Relaxed point defects in ZnSnAsP (I212121)

Each is one defect in a periodic cell, named by the atoms that it adds and removes. Nearby atoms may have rearranged, and its site needn't be the most stable one. Unless it was free, the lattice is the bulk crystal's, which may come from another functional.

One P vacancy (As12P11Sn12Zn12, charge -3), loosely relaxed in r2SCAN:
47
Lattice="-2.8689 -8.6483 -5.7789 2.8689 -8.6483 5.7789 -11.4755 0 0" pbc="T T T"
Sn -11.651 -9.831 -4.688
Sn -5.706 -10.132 -4.373
Zn -8.646 -7.256 -4.397
As -3.995 -8.6 -3.113
As -1.551 -11.467 -2.981
As -7.329 -11.544 -2.883
As -9.928 -8.729 -2.875
As -7.326 -5.776 -2.917
As -1.625 -5.817 -2.92
Sn -11.497 -12.952 -1.512
Sn -5.661 -7.239 -1.53
Sn -5.748 -12.981 -1.384
Zn -2.876 -10.075 -1.442
Sn -11.472 -7.218 -1.429
Zn -8.577 -4.285 -1.358
Zn -8.6 -10.09 -1.327
Zn -2.867 -4.355 -1.345
Zn -9.085 -15.863 -0.828
P -1.452 -2.99 -0.053
P -4.302 -17.234 -0.006
P -7.206 -14.529 0.023
P -1.406 -14.523 -0.038
P -10.037 -11.478 -0.007
P -4.306 -11.377 -0.004
P -7.115 -8.738 -0.029
P -1.489 -8.745 0.014
P -10.042 -5.655 -0.007
P -4.301 -5.713 -0.004
P -7.147 -2.998 0.042
Zn -11.032 -15.849 0.853
Zn 0.007 -10.09 1.314
Zn -5.735 -4.362 1.342
Zn -0.029 -4.284 1.346
Sn -2.858 -12.976 1.372
Zn -5.73 -10.067 1.432
Sn -8.609 -7.213 1.416
Sn -8.581 -12.954 1.498
Sn -2.942 -7.244 1.516
As -1.27 -11.544 2.871
As 1.329 -8.729 2.862
As -6.978 -5.828 2.92
As -1.28 -5.778 2.903
As -7.053 -11.47 2.965
As -4.611 -8.599 3.105
Sn -2.897 -10.134 4.36
Zn 0.039 -7.26 4.38
Sn -8.419 -9.828 4.673

One P vacancy (As12P11Sn12Zn12, charge +1), relaxed in r2SCAN:
47
Lattice="-2.8689 -8.6483 -5.7789 2.8689 -8.6483 5.7789 -11.4755 0 0" pbc="T T T"
Sn -11.717 -10.069 -4.605
Sn -5.73 -10.117 -4.374
Zn -8.614 -7.265 -4.411
Zn -3.176 -6.889 -4.199
As -10.008 -8.74 -3.03
As -7.321 -11.551 -2.902
As -1.643 -11.549 -2.944
As -4.117 -8.677 -2.899
As -7.341 -5.805 -2.904
As -1.544 -5.756 -2.874
Sn -11.475 -12.909 -1.461
Sn -5.688 -12.951 -1.44
Zn -8.631 -10.108 -1.409
Sn -11.445 -7.262 -1.444
Sn -5.729 -7.208 -1.432
Zn -2.803 -10.104 -1.338
Zn -8.581 -4.385 -1.342
Zn -2.851 -4.316 -1.347
P -1.484 -14.45 -0.067
P -4.302 -17.216 -0.003
P -10.042 -11.413 -0.004
P -4.301 -11.395 -0.007
P -7.205 -8.757 -0.047
P -1.396 -8.756 0.036
P -10.044 -5.713 0
P -4.306 -5.659 -0.004
P -7.203 -2.989 -0.014
P -1.402 -2.988 -0.003
P -7.117 -14.449 0.057
Zn -5.79 -10.101 1.328
Zn -0.037 -4.384 1.337
Zn -5.758 -4.31 1.337
Sn -2.917 -12.953 1.426
Sn -8.605 -12.909 1.449
Zn 0.024 -10.111 1.403
Sn -8.634 -7.265 1.433
Sn -2.875 -7.207 1.419
As -1.286 -11.557 2.893
As -6.96 -11.547 2.929
As -4.485 -8.671 2.892
As -7.063 -5.755 2.862
As -1.266 -5.811 2.899
As 1.402 -8.739 3.018
Zn -5.43 -6.883 4.189
Sn -2.872 -10.116 4.364
Zn 0.011 -7.268 4.405
Sn -8.36 -10.067 4.591

One P vacancy (As12P11Sn12Zn12, charge -1), loosely relaxed in r2SCAN:
47
Lattice="-2.8689 -8.6483 -5.7789 2.8689 -8.6483 5.7789 -11.4755 0 0" pbc="T T T"
Sn -11.579 -9.762 -4.612
Sn -5.75 -10.181 -4.402
Zn -8.6 -7.277 -4.362
Zn -3.118 -7.024 -4.299
As -1.529 -11.451 -3.013
As -7.345 -11.576 -2.876
As -4.165 -8.711 -2.927
As -7.343 -5.771 -2.88
As -1.547 -5.825 -2.906
As -9.847 -8.739 -2.848
Sn -11.483 -12.912 -1.498
Sn -5.714 -12.988 -1.427
Zn -2.827 -10.147 -1.405
Sn -11.408 -7.263 -1.429
Sn -5.742 -7.221 -1.429
Zn -2.841 -4.355 -1.361
Zn -8.57 -10.111 -1.308
Zn -8.596 -4.274 -1.338
P -1.474 -14.491 -0.093
P -1.413 -2.973 -0.073
P -4.302 -17.233 -0.002
P -10.042 -11.458 -0.001
P -4.302 -11.432 -0.005
P -7.146 -8.759 0.021
P -1.461 -8.757 -0.035
P -10.038 -5.664 -0.006
P -4.302 -5.689 -0.005
P -7.132 -14.494 0.08
P -7.187 -2.971 0.061
Zn -0.036 -10.105 1.3
Zn -5.768 -4.358 1.349
Zn -0.006 -4.276 1.326
Sn -2.891 -12.989 1.416
Zn -5.776 -10.145 1.392
Sn -8.671 -7.263 1.419
Sn -2.863 -7.222 1.42
Sn -8.596 -12.916 1.488
As 1.241 -8.735 2.842
As -1.262 -11.576 2.863
As -4.441 -8.713 2.917
As -7.06 -5.826 2.898
As -1.262 -5.769 2.87
As -7.074 -11.453 3
Zn -5.493 -7.029 4.291
Sn -2.85 -10.178 4.391
Zn -0.013 -7.275 4.354
Sn -8.496 -9.763 4.602

One P vacancy (As12P11Sn12Zn12, charge -2, atomic moments summing to 0.5 μB), loosely relaxed in r2SCAN:
47
Lattice="-2.8689 -8.6483 -5.7789 2.8689 -8.6483 5.7789 -11.4755 0 0" pbc="T T T"
Zn -2.569 -7.301 -4.865
Sn -11.574 -9.766 -4.644
Sn -5.725 -10.152 -4.387
Zn -8.616 -7.25 -4.382
As -4.042 -8.626 -3.087
As -1.541 -11.427 -3.007
As -1.618 -5.863 -2.969
As -7.341 -11.548 -2.874
As -7.327 -5.753 -2.905
As -9.883 -8.71 -2.846
Sn -11.484 -12.928 -1.526
Sn -5.678 -7.223 -1.51
Sn -5.76 -12.992 -1.392
Zn -2.881 -10.085 -1.438
Sn -11.465 -7.223 -1.427
Zn -2.864 -4.364 -1.38
Zn -8.587 -10.092 -1.305
Zn -8.597 -4.263 -1.34
P -1.399 -14.52 -0.082
P -1.438 -2.986 -0.073
P -4.298 -17.23 -0.008
P -10.039 -11.466 -0.005
P -4.305 -11.412 -0.004
P -7.107 -8.743 -0.016
P -1.5 -8.74 0.001
P -10.041 -5.653 -0.007
P -4.304 -5.694 -0.003
P -7.204 -14.52 0.071
P -7.162 -2.985 0.061
Zn -0.016 -10.091 1.288
Zn -0.007 -4.265 1.332
Sn -2.846 -12.993 1.379
Zn -5.724 -10.082 1.43
Sn -8.614 -7.222 1.412
Zn -5.746 -4.368 1.374
Sn -8.595 -12.929 1.514
Sn -2.928 -7.226 1.502
As 1.282 -8.714 2.83
As -1.264 -11.548 2.859
As -1.278 -5.755 2.895
As -7.063 -11.43 2.996
As -6.989 -5.869 2.964
As -4.568 -8.623 3.082
Sn -2.877 -10.15 4.374
Zn 0.021 -7.25 4.365
Sn -8.502 -9.766 4.631
Zn -6.051 -7.306 4.877

One As vacancy (As11P12Sn12Zn12, charge -3), loosely relaxed in r2SCAN:
47
Lattice="-2.8689 -8.6483 -5.7789 2.8689 -8.6483 5.7789 -11.4755 0 0" pbc="T T T"
P -12.841 -8.626 -5.68
Zn -8.727 -7.362 -4.518
Zn -2.776 -7.188 -4.402
Sn -5.801 -10.077 -4.338
Sn -10.874 -9.727 -4.148
As -12.876 -11.334 -2.976
As -7.579 -11.291 -2.869
As -4.156 -8.643 -2.882
As -7.464 -5.911 -2.92
As -1.476 -5.895 -2.742
Sn -5.85 -12.951 -1.52
Sn -11.073 -7.554 -1.514
Sn -11.525 -12.925 -1.442
Zn -8.939 -9.749 -1.44
Sn -5.759 -7.208 -1.399
Zn -8.642 -4.352 -1.361
Zn -2.84 -10.126 -1.349
Zn -2.809 -4.384 -1.327
P -7.212 -2.964 -0.075
P -1.411 -14.55 -0.002
P -7.228 -14.542 0.017
P -4.342 -11.489 -0.041
P -10.052 -11.439 -0.016
P -7.243 -8.726 -0.003
P -1.439 -8.738 -0.024
P -10.056 -5.669 0.021
P -4.313 -5.653 0.037
P -1.441 -2.959 0.029
Zn -5.759 -10.105 1.315
Zn -0.063 -10.125 1.319
Zn -5.776 -4.226 1.311
Sn -2.941 -13.058 1.4
Sn -2.814 -7.197 1.419
Zn 0.091 -4.223 1.376
Sn -8.687 -13.019 1.461
Sn -8.611 -7.145 1.457
As -7.049 -11.554 2.872
As -1.266 -11.648 2.86
As 1.273 -8.685 2.855
As -4.47 -8.641 2.868
As -6.997 -5.731 2.914
As -1.212 -5.725 2.881
Sn -2.869 -10.161 4.28
Sn -8.567 -10.051 4.397
Zn 0.025 -7.211 4.393
Zn -5.818 -7.245 4.471
P -1.454 -8.572 5.712

One As vacancy (As11P12Sn12Zn12, charge +1), relaxed in r2SCAN:
47
Lattice="-2.8689 -8.6483 -5.7789 2.8689 -8.6483 5.7789 -11.4755 0 0" pbc="T T T"
Zn -8.458 -7.026 -4.578
Zn -2.869 -7.168 -4.489
Sn -5.721 -10.081 -4.34
Sn -11.322 -9.805 -4.126
As -1.534 -11.489 -2.975
As -7.364 -11.537 -2.929
As -4.114 -8.642 -2.905
As -1.59 -5.805 -2.88
As -7.383 -5.744 -2.818
Sn -11.423 -7.39 -1.603
Sn -11.504 -12.969 -1.467
Sn -5.753 -12.983 -1.443
Zn -2.87 -10.153 -1.38
Sn -5.726 -7.216 -1.447
Zn -2.872 -4.333 -1.334
Zn -8.66 -4.257 -1.245
Zn -8.42 -10.297 -1.134
P -1.437 -8.783 -0.057
P -10.083 -5.759 -0.078
P -10.008 -17.176 0.026
P -4.323 -17.223 0.007
P -7.222 -14.515 -0.001
P -1.465 -14.498 -0.022
P -4.323 -11.45 -0.016
P -10.092 -11.447 0.014
P -7.175 -8.715 0.009
P -4.318 -5.663 -0.015
P -1.445 -2.974 -0.018
P -7.197 -2.878 0.082
Zn -5.721 -10.083 1.339
Zn -5.795 -4.324 1.309
Zn 0.001 -4.312 1.294
Sn -2.901 -12.984 1.415
Zn -0.045 -10.082 1.354
Sn -8.65 -7.204 1.433
Sn -2.84 -7.195 1.381
Sn -8.622 -12.962 1.465
As -1.283 -11.572 2.887
As -7.001 -11.508 2.899
As 1.26 -8.67 2.902
As -4.439 -8.638 2.861
As -7.022 -5.774 2.874
As -1.258 -5.755 2.866
Sn -2.889 -10.111 4.347
Sn -8.58 -10.07 4.386
Zn -5.76 -7.227 4.402
Zn -0.015 -7.206 4.42

One As vacancy (As11P12Sn12Zn12, charge -1), loosely relaxed in r2SCAN:
47
Lattice="-2.8689 -8.6483 -5.7789 2.8689 -8.6483 5.7789 -11.4755 0 0" pbc="T T T"
Zn -8.566 -7.177 -4.609
Sn -5.744 -10.073 -4.362
Zn -2.827 -7.161 -4.436
Sn -11.079 -9.752 -4.289
As -12.915 -11.335 -2.972
As -7.425 -11.483 -2.933
As -4.14 -8.644 -2.894
As -7.446 -5.842 -2.895
As -1.46 -5.928 -2.79
Sn -11.532 -12.921 -1.472
Sn -11.098 -7.517 -1.502
Sn -5.806 -12.943 -1.433
Zn -2.816 -10.103 -1.351
Sn -5.75 -7.213 -1.443
Zn -2.809 -4.412 -1.365
Zn -8.684 -4.344 -1.31
Zn -8.502 -10.2 -1.145
P -7.222 -2.989 -0.056
P -10.045 -17.219 0.028
P -7.246 -14.509 -0.007
P -1.448 -14.509 -0.015
P -10.097 -11.452 0.039
P -4.327 -11.426 -0.023
P -7.192 -8.69 0.043
P -1.436 -8.72 -0.014
P -4.315 -5.67 -0.009
P -10.117 -5.646 0.045
P -1.455 -2.971 -0.009
Zn -0.101 -10.093 1.348
Zn -5.804 -4.323 1.27
Sn -2.945 -13.02 1.399
Zn -5.73 -10.07 1.367
Sn -2.835 -7.194 1.401
Sn -8.669 -7.138 1.45
Zn 0.061 -4.185 1.392
Sn -8.662 -13.004 1.497
As -1.284 -11.644 2.864
As -7.032 -11.522 2.888
As 1.24 -8.67 2.874
As -4.448 -8.618 2.894
As -7.027 -5.74 2.894
As -1.289 -5.682 2.887
Sn -2.897 -10.183 4.296
Sn -8.605 -10.059 4.373
Zn -5.825 -7.226 4.432
Zn -0.021 -7.179 4.392
P -1.465 -8.605 5.715

One Zn vacancy (As12P12Sn12Zn11, charge -2), relaxed in r2SCAN:
47
Lattice="-2.8689 -8.6483 -5.7789 2.8689 -8.6483 5.7789 -11.4755 0 0" pbc="T T T"
P -12.998 -8.523 -5.673
Sn -11.487 -10.07 -4.399
Zn -8.61 -7.21 -4.424
Sn -5.661 -10.06 -4.318
As -1.743 -5.971 -3.051
As -4.014 -8.477 -3.039
As -7.317 -11.523 -2.91
As -1.6 -11.5 -2.901
As -9.898 -8.651 -2.876
As -7.313 -5.764 -2.894
Sn -5.688 -7.256 -1.468
Sn -11.531 -7.159 -1.461
Sn -11.539 -12.976 -1.408
Sn -5.754 -12.976 -1.42
Zn -2.939 -10.001 -1.417
Zn -2.789 -4.405 -1.427
Zn -8.603 -4.329 -1.357
Zn -8.607 -10.094 -1.345
P -4.285 -17.211 0.018
P -7.193 -14.519 0.003
P -10.042 -11.449 -0.008
P -4.314 -11.412 -0.026
P -7.173 -8.735 -0.003
P -1.435 -8.745 -0.002
P -10.049 -5.669 0
P -4.282 -5.687 -0.015
P -7.152 -2.994 0
P -1.435 -2.987 -0.034
P -1.342 -14.528 0.103
Zn -5.755 -10.106 1.346
Zn 0.013 -10.089 1.347
Zn -5.717 -4.35 1.341
Zn -0.007 -4.305 1.348
Sn -2.855 -12.977 1.368
Sn -8.611 -7.204 1.433
Sn -2.869 -7.219 1.439
Sn -8.692 -13.041 1.467
As -7.039 -11.571 2.867
As -1.27 -11.548 2.883
As -4.482 -8.663 2.909
As 1.281 -8.651 2.916
As -7.02 -5.758 2.909
As -1.263 -5.775 2.912
Sn -8.545 -10.077 4.38
Sn -2.845 -10.1 4.356
Zn -5.807 -7.262 4.489
Zn 0.06 -7.162 4.513

One Sn vacancy (As12P12Sn11Zn12, charge -4), loosely relaxed in r2SCAN:
47
Lattice="-2.8689 -8.6483 -5.7789 2.8689 -8.6483 5.7789 -11.4755 0 0" pbc="T T T"
Zn -8.6 -7.216 -4.488
Zn -2.878 -7.204 -4.405
Sn -11.486 -10.12 -4.348
Sn -5.749 -10.072 -4.344
As -7.311 -11.553 -2.867
As -1.635 -11.562 -2.889
As -9.871 -8.646 -2.917
As -7.332 -5.784 -2.91
As -1.591 -5.764 -2.85
As -4.156 -8.642 -2.845
Sn -5.597 -13.028 -1.495
Sn -11.474 -12.984 -1.431
Zn -8.588 -10.084 -1.354
Sn -11.528 -7.314 -1.365
Zn -8.611 -4.325 -1.354
Sn -5.664 -7.087 -1.339
Zn -2.758 -10.029 -1.248
Zn -2.998 -4.389 -1.238
P -10.041 -17.197 0.002
P -4.296 -17.217 -0.047
P -7.162 -14.497 -0.04
P -1.458 -14.514 -0.008
P -10.024 -11.456 0.008
P -4.308 -11.398 0.025
P -7.151 -8.721 -0.011
P -10.062 -5.68 -0.016
P -7.163 -2.988 0.005
P -1.442 -2.991 0.02
P -1.505 -8.613 0.142
P -4.195 -5.819 0.197
Zn -0.06 -10.069 1.258
Zn -5.671 -4.357 1.274
Sn -8.582 -13.004 1.435
Sn -2.872 -12.943 1.432
Sn -8.609 -7.203 1.413
Zn -5.636 -9.929 1.463
Zn -0.105 -4.466 1.452
As -4.198 -8.396 2.701
As -1.565 -5.994 2.678
As -6.996 -11.492 2.881
As -1.271 -11.528 2.918
As 1.248 -8.64 2.878
As -7 -5.777 2.895
Sn -2.981 -10.016 4.262
Zn -5.65 -7.327 4.347
Zn -0.106 -7.074 4.314
Sn -8.632 -10.088 4.36

One Sn vacancy (As12P12Sn11Zn12, charge -3, atomic moments summing to 0.6 μB), loosely relaxed in r2SCAN:
47
Lattice="-2.8689 -8.6483 -5.7789 2.8689 -8.6483 5.7789 -11.4755 0 0" pbc="T T T"
Zn -8.6 -7.222 -4.464
Zn -2.856 -7.175 -4.421
Sn -11.499 -10.128 -4.348
Sn -5.737 -10.071 -4.329
As -1.666 -11.597 -2.906
As -7.315 -11.548 -2.876
As -9.893 -8.656 -2.908
As -4.133 -8.626 -2.864
As -7.336 -5.787 -2.893
As -1.583 -5.746 -2.843
Sn -5.631 -13.036 -1.49
Sn -11.478 -12.976 -1.432
Zn -8.59 -10.086 -1.355
Sn -11.554 -7.32 -1.357
Zn -2.759 -10.032 -1.281
Sn -5.655 -7.092 -1.348
Zn -8.613 -4.326 -1.344
Zn -2.997 -4.39 -1.226
P -10.017 -17.192 -0.014
P -4.283 -17.211 -0.022
P -7.157 -14.491 -0.003
P -1.462 -14.509 -0.014
P -10.025 -11.451 0.007
P -4.293 -11.416 -0.004
P -7.15 -8.717 -0.02
P -10.073 -5.704 -0.011
P -7.167 -2.967 -0.015
P -1.448 -2.996 0.026
P -1.527 -8.642 0.147
P -4.189 -5.842 0.204
Zn -5.653 -4.336 1.237
Zn -0.062 -10.078 1.259
Sn -8.57 -12.97 1.446
Sn -2.878 -12.95 1.439
Zn -5.614 -9.936 1.39
Sn -8.604 -7.212 1.426
Zn -0.13 -4.496 1.416
As -4.226 -8.385 2.742
As -1.61 -6.065 2.699
As -6.965 -11.464 2.895
As -1.262 -11.539 2.917
As 1.245 -8.654 2.879
As -6.997 -5.743 2.872
Sn -2.921 -10.012 4.279
Zn -0.098 -7.095 4.33
Sn -8.628 -10.082 4.365
Zn -5.66 -7.234 4.369

One interstitial P atom (As12P13Sn12Zn12, charge +1), relaxed in r2SCAN:
49
Lattice="-2.8689 -8.6483 -5.7789 2.8689 -8.6483 5.7789 -11.4755 0 0" pbc="T T T"
P -12.889 -8.677 -5.693
Sn -5.793 -10.242 -4.437
Zn -2.892 -7.313 -4.43
Zn -8.564 -7.244 -4.408
Sn -11.438 -10.169 -4.267
As -4.172 -8.841 -2.962
As -1.54 -5.841 -2.995
As -9.859 -8.659 -2.863
As -7.337 -5.786 -2.886
As -1.612 -11.561 -2.846
As -7.302 -11.479 -2.567
Sn -5.749 -7.348 -1.588
Zn -2.716 -4.312 -1.548
Sn -11.469 -7.208 -1.42
Zn -8.646 -4.344 -1.394
Sn -5.586 -12.992 -1.283
Zn -2.831 -10.081 -1.293
Sn -11.569 -12.887 -1.244
Zn -8.731 -9.989 -1.182
P -4.14 -5.822 -0.436
P -7.218 -2.916 -0.141
P -4.295 -17.231 -0.004
P -7.099 -14.541 0.045
P -7.133 -8.727 0.03
P -1.437 -8.698 0.026
P -10.019 -5.661 -0.003
P -1.409 -3.075 -0.047
P -1.46 -14.539 0.085
P -10.056 -11.414 0.119
P -4.201 -11.417 0.104
Zn -5.653 -4.4 0.537
Sn -8.555 -13.013 1.407
Zn -5.714 -10.099 1.36
Zn 0.014 -9.978 1.384
Sn -8.544 -7.146 1.423
Sn -2.929 -7.116 1.404
Zn 0.028 -4.352 1.354
Sn -2.825 -12.975 1.523
P -5.119 -4.958 2.653
As -7.009 -11.542 2.866
As -1.22 -11.472 2.889
As -4.49 -8.614 2.864
As 1.344 -8.588 2.92
As -1.253 -5.768 2.889
As -7.114 -5.87 3.296
Sn -2.858 -10.032 4.278
Sn -8.587 -10.122 4.358
Zn 0.011 -7.204 4.457
Zn -5.644 -7.372 4.635

One interstitial P atom (As12P13Sn12Zn12, charge +3), loosely relaxed in r2SCAN:
49
Lattice="-2.8689 -8.6483 -5.7789 2.8689 -8.6483 5.7789 -11.4755 0 0" pbc="T T T"
Sn -5.658 -10.073 -4.401
Zn -8.544 -7.227 -4.411
Zn -2.902 -7.169 -4.411
Sn -11.591 -9.957 -4.343
As -7.258 -11.597 -2.886
As -1.612 -11.537 -2.932
As -9.85 -8.672 -2.924
As -7.309 -5.76 -2.881
As -4.105 -8.654 -2.842
As -1.625 -5.811 -2.814
Sn -11.507 -12.872 -1.373
Sn -11.437 -7.256 -1.444
Sn -5.777 -7.247 -1.427
Zn -8.672 -4.37 -1.406
Sn -5.622 -13.053 -1.3
Zn -8.727 -10.113 -1.316
Zn -2.847 -10.135 -1.338
Zn -2.816 -4.28 -1.286
P -7.412 -2.777 -0.159
P -7.145 -8.858 -0.051
P -4.265 -17.197 0.011
P -10.111 -17.126 -0.015
P -1.414 -14.495 -0.002
P -4.24 -11.433 0.048
P -1.298 -8.894 -0.049
P -10.033 -5.703 -0.023
P -1.359 -2.983 0.017
P -7.15 -14.55 0.058
P -9.999 -11.491 0.071
P -4.165 -5.807 0.075
Sn -8.623 -7.314 1.3
Zn 0.039 -4.369 1.333
Zn -5.715 -10.135 1.351
Zn 0.081 -10.135 1.414
Sn -2.639 -7.426 1.441
Sn -8.603 -13.042 1.491
Sn -2.814 -12.965 1.47
Zn -6.346 -3.798 1.472
P -4.714 -5.36 2.208
As -7.018 -11.539 2.872
As -4.43 -8.677 2.857
As 1.299 -8.619 2.91
As -7.025 -5.867 2.895
As -1.215 -5.79 2.887
As -1.229 -11.54 2.955
Sn -8.583 -10.085 4.335
Sn -2.821 -10.051 4.343
Zn -5.637 -7.289 4.51
Zn 0.03 -7.185 4.459

One interstitial P atom (As12P13Sn12Zn12, charge -1), loosely relaxed in r2SCAN:
49
Lattice="-2.8689 -8.6483 -5.7789 2.8689 -8.6483 5.7789 -11.4755 0 0" pbc="T T T"
P -13.834 -9.043 -5.232
Sn -11.022 -10.163 -4.371
Zn -8.528 -7.159 -4.449
Zn -3.09 -7.019 -4.443
Sn -5.803 -10.139 -4.329
As -1.551 -11.303 -3.099
As -1.566 -5.781 -2.97
As -4.312 -8.567 -2.861
As -7.37 -5.675 -2.877
As -7.375 -11.556 -2.833
As -9.68 -8.594 -2.818
Sn -11.552 -12.864 -1.506
Sn -11.421 -7.196 -1.503
Sn -5.674 -12.882 -1.413
Zn -2.894 -9.985 -1.442
Sn -5.897 -7.23 -1.355
Zn -2.997 -4.501 -1.423
Zn -8.617 -4.24 -1.283
Zn -8.6 -10.115 -1.244
P -1.539 -14.377 -0.057
P -1.365 -8.753 -0.133
P -4.297 -17.215 -0.004
P -10.044 -11.471 0.003
P -4.306 -11.28 0.001
P -4.3 -5.825 -0.001
P -10.043 -5.651 0.002
P -6.907 -3.179 0.001
P -1.694 -3.179 -0.002
P -7.061 -14.38 0.056
P -7.242 -8.756 0.122
Zn -0.018 -10.114 1.242
Zn 0.009 -4.24 1.291
Sn -2.931 -12.883 1.408
Zn -5.716 -9.983 1.443
Sn -2.705 -7.232 1.351
Zn -5.602 -4.501 1.423
Sn -8.527 -12.864 1.503
Sn -8.656 -7.198 1.498
As -1.232 -11.562 2.833
As 1.077 -8.598 2.807
As -4.292 -8.568 2.856
As -1.234 -5.681 2.879
As -7.038 -5.781 2.965
As -7.056 -11.306 3.102
Sn -2.799 -10.139 4.326
Sn -9.061 -10.16 4.369
Zn -0.06 -7.161 4.442
Zn -5.514 -7.016 4.44
P -6.245 -9.041 5.226

One interstitial P atom (As12P13Sn12Zn12, charge -3), loosely relaxed in r2SCAN:
49
Lattice="-2.8689 -8.6483 -5.7789 2.8689 -8.6483 5.7789 -11.4755 0 0" pbc="T T T"
Zn -8.606 -7.217 -4.51
Sn -5.744 -10.104 -4.362
Zn -2.833 -7.219 -4.404
Sn -11.538 -10.157 -4.334
As -1.813 -11.708 -3.018
As -9.856 -8.671 -2.988
As -7.369 -5.745 -3.017
As -7.342 -11.551 -2.889
As -4.217 -8.607 -2.909
As -1.658 -5.755 -2.822
As -3.771 -13.802 -2.28
Sn -11.58 -13 -1.476
Sn -11.495 -7.307 -1.509
Zn -8.59 -4.286 -1.481
Zn -8.622 -10.078 -1.397
Zn -2.978 -10.146 -1.45
Sn -5.735 -7.048 -1.402
Zn -3.053 -4.312 -1.299
Sn -5.808 -12.813 -1.174
P -1.346 -8.982 -0.241
P -9.98 -5.721 -0.209
P -1.46 -2.84 -0.178
P -10.005 -11.531 -0.075
P -7.201 -8.708 -0.078
P -4.347 -17.27 -0.015
P -10.01 -17.162 -0.011
P -1.424 -14.55 0.041
P -7.208 -3.02 -0.028
P -7.247 -14.493 0.051
P -4.347 -11.242 0.158
P -4.21 -5.759 0.151
Zn -0.068 -4.423 0.904
Zn 0.071 -10.186 1.216
Zn -5.699 -4.342 1.237
Sn -8.607 -7.171 1.345
Sn -2.88 -12.933 1.391
Zn -5.783 -9.881 1.43
Sn -8.663 -12.998 1.484
P -2.11 -5.481 1.492
Sn -1.922 -7.863 2.034
As 1.206 -8.563 2.776
As -7.051 -5.711 2.843
As -7.059 -11.453 2.856
As -1.307 -11.494 2.857
As -4.439 -8.467 2.861
Sn -3.007 -10.081 4.312
Sn -8.623 -9.925 4.271
Zn -5.777 -7.142 4.407
Zn -0.08 -7.244 4.467

One interstitial P atom (As12P13Sn12Zn12, charge +2, atomic moments summing to 0.6 μB), loosely relaxed in r2SCAN:
49
Lattice="-2.8689 -8.6483 -5.7789 2.8689 -8.6483 5.7789 -11.4755 0 0" pbc="T T T"
Sn -5.637 -10.048 -4.407
Zn -8.558 -7.216 -4.411
Zn -2.89 -7.19 -4.407
Sn -11.59 -9.987 -4.34
As -7.212 -11.594 -2.951
As -1.635 -11.53 -2.911
As -9.856 -8.676 -2.93
As -1.573 -5.799 -2.873
As -4.114 -8.636 -2.819
As -7.353 -5.765 -2.833
Sn -11.432 -7.247 -1.448
Sn -5.765 -7.212 -1.385
Zn -8.687 -4.345 -1.365
Zn -2.733 -4.25 -1.373
Sn -11.611 -12.951 -1.341
Sn -5.606 -13.016 -1.332
Zn -8.728 -10.115 -1.322
Zn -2.854 -10.127 -1.326
P -1.281 -8.902 -0.058
P -7.369 -2.828 -0.095
P -4.279 -17.197 0.021
P -10.073 -17.114 -0.024
P -7.121 -14.532 0.019
P -10.02 -11.532 0.022
P -7.176 -8.817 -0.016
P -3.985 -5.789 -0.024
P -10.053 -5.703 -0.007
P -1.339 -2.958 0.005
P -1.487 -14.519 0.083
P -4.245 -11.42 0.066
Zn 0.029 -4.354 1.337
Sn -8.566 -13.027 1.444
Zn 0.082 -10.185 1.38
Zn -5.718 -10.1 1.353
Sn -8.682 -7.299 1.38
Sn -2.877 -12.976 1.513
Sn -2.603 -7.427 1.451
Zn -6.494 -4.053 1.546
P -4.494 -5.208 2.017
As -7.003 -11.53 2.868
As -1.253 -11.55 2.939
As -4.419 -8.662 2.869
As 1.248 -8.686 2.917
As -1.178 -5.791 2.904
As -7.207 -5.858 3
Sn -8.558 -10.07 4.334
Sn -2.832 -10.073 4.367
Zn -5.656 -7.207 4.439
Zn 0.031 -7.214 4.473

One interstitial P atom (As12P13Sn12Zn12, charge -2, atomic moments summing to 0.5 μB), loosely relaxed in r2SCAN:
49
Lattice="-2.8689 -8.6483 -5.7789 2.8689 -8.6483 5.7789 -11.4755 0 0" pbc="T T T"
Zn -8.601 -7.226 -4.491
Sn -5.747 -10.168 -4.372
Zn -2.825 -7.246 -4.384
Sn -11.547 -10.215 -4.341
As -1.817 -11.785 -2.973
As -9.834 -8.732 -3.012
As -7.335 -5.736 -3.021
As -7.314 -11.608 -2.854
As -4.202 -8.675 -2.927
As -1.646 -5.784 -2.821
As -3.721 -13.847 -2.154
Sn -11.434 -7.306 -1.569
Sn -11.545 -13.021 -1.453
Sn -5.799 -7.195 -1.489
Zn -8.526 -4.233 -1.51
Zn -2.967 -10.184 -1.448
Zn -8.629 -10.129 -1.392
Zn -2.955 -4.365 -1.277
Sn -5.786 -12.833 -1.092
P -1.355 -8.927 -0.266
P -9.9 -5.725 -0.292
P -1.414 -2.848 -0.186
P -7.214 -8.748 -0.052
P -4.32 -17.262 -0.013
P -10.03 -17.182 0.01
P -10.072 -11.48 -0.042
P -4.303 -5.864 0.008
P -7.133 -3.035 -0.023
P -1.385 -14.559 0.07
P -7.264 -14.474 0.12
P -4.318 -11.232 0.202
Zn 0.108 -4.38 0.824
Zn -0.009 -10.114 1.27
Sn -8.61 -7.156 1.327
Zn -5.668 -4.414 1.3
Sn -2.827 -12.925 1.404
Sn -2.645 -7.449 1.406
Sn -8.704 -12.956 1.505
Zn -5.802 -9.919 1.455
P -1.932 -5.115 1.643
As 1.166 -8.505 2.739
As -1.259 -11.507 2.909
As -7.09 -11.437 2.872
As -7.035 -5.759 2.864
As -4.531 -8.542 2.983
Sn -8.674 -9.877 4.244
Sn -2.943 -10.083 4.321
Zn -0.01 -7.269 4.51
Zn -5.79 -7.125 4.5
